Relaxed surfaces of Ta4N5 (I4/m)

Miller indices refer to the conventional cell with roughly a = 6.9 Å, c = 4.3 Å. A slab's termination, or an adsorbate's site, needn't be the most stable one. Unless it was free, the lattice is the bulk crystal's, which may come from another functional.

A (110) slab (15 N and 12 Ta atoms), relaxed in r2SCAN with the first 9 atoms held:
27
Lattice="4.2672 0 0 2.1336 4.8521 0 0 0 28.6228" pbc="T T F"
N 2.134 1.941 12.302
Ta 4.267 1.886 12.493
N 0 0 13.354
Ta 2.134 2.966 14.216
N 4.267 2.911 14.407
Ta 4.267 0.862 15.24
N 2.134 1.052 15.296
N 2.134 3.8 16.265
Ta 4.267 3.99 16.321
N 4.267 1.973 7.488
Ta 2.134 1.748 7.768
N 4.267 4.827 8.459
Ta 4.267 3.08 9.261
N 2.134 2.912 9.478
Ta 2.134 0.894 10.405
N 4.267 1.066 10.484
N 4.267 3.794 11.397
Ta 2.134 3.945 11.406
N 4.267 1.969 17.181
Ta 2.134 1.92 17.344
N 4.267 4.842 18.196
Ta 4.267 2.905 19.171
N 2.134 3.02 19.156
Ta 2.134 0.909 19.985
N 4.267 0.998 20.218
Ta 2.134 4.007 20.87
N 4.267 3.933 21.151
